Relaxed point defects in In2GeTe (I-42d)

Each is one defect in a periodic cell, named by the atoms that it adds and removes. Nearby atoms may have rearranged, and its site needn't be the most stable one. Unless it was free, the lattice is the bulk crystal's, which may come from another functional.

One Te vacancy (Ge16In32Te15), relaxed in r2SCAN+rVV10:
63
Lattice="-12.7163 0 0 0 -12.7163 0 19.0745 19.0745 12.747" pbc="T T T"
Ge -12.705 -12.666 0.005
Te -9.554 -9.564 0.011
Te -3.199 -3.196 0.008
Ge 0.027 -6.507 0.054
In -7.683 -1.59 1.527
In -7.694 -7.955 1.587
In -5.071 -4.796 1.592
In 1.292 -4.797 1.584
In -1.354 -1.532 1.559
In -5.047 1.584 1.616
In -1.295 -8.116 1.72
In 1.267 1.621 1.672
Ge -0.087 -3.185 3.13
Te -3.166 -6.364 3.172
Te 3.129 -6.402 3.206
Ge -6.425 -3.201 3.15
Te -3.181 0.008 3.217
Te 3.186 -0.008 3.186
Ge -6.372 3.184 3.192
Ge -0.159 2.928 3.447
In 1.712 -2.062 4.605
In -4.782 -1.922 4.709
In -1.638 -4.467 4.796
In 4.751 -4.534 4.786
In 4.797 1.844 4.807
In -4.704 4.438 4.759
In 1.489 4.455 4.785
In -1.412 1.304 5.277
Ge -3.114 3.087 6.333
Ge 3.194 3.227 6.338
Ge -3.126 -3.034 6.384
Te 6.408 0.016 6.372
Te -0.013 6.393 6.375
Te 6.441 6.379 6.37
Ge 3.176 9.523 6.42
In 10.969 -0.984 7.371
In 4.501 4.846 7.949
In 10.807 4.768 7.913
In 4.529 11.177 7.918
In 1.771 8.02 8.036
In 8.302 8.054 7.983
In 8.191 1.712 8.052
In 2.085 1.775 8.17
Te 12.562 9.708 9.377
Ge 9.579 12.705 9.441
Ge 3.156 6.406 9.549
Ge 9.55 6.372 9.541
Te 6.343 9.554 9.544
Te 6.266 3.197 9.637
Te 12.703 3.194 9.56
Ge 3.168 12.636 9.605
In 7.932 5.088 11.143
In 14.319 5.054 11.148
In 11.165 7.736 11.078
In 14.202 11.336 11.124
In 8.016 11.393 11.092
In 11.088 14.006 11.12
In 4.755 7.687 11.159
In 4.757 13.945 11.245
Ge 12.72 6.396 12.714
Te 15.861 9.537 12.744
Ge 12.682 12.714 12.733
Te 9.496 15.888 12.718
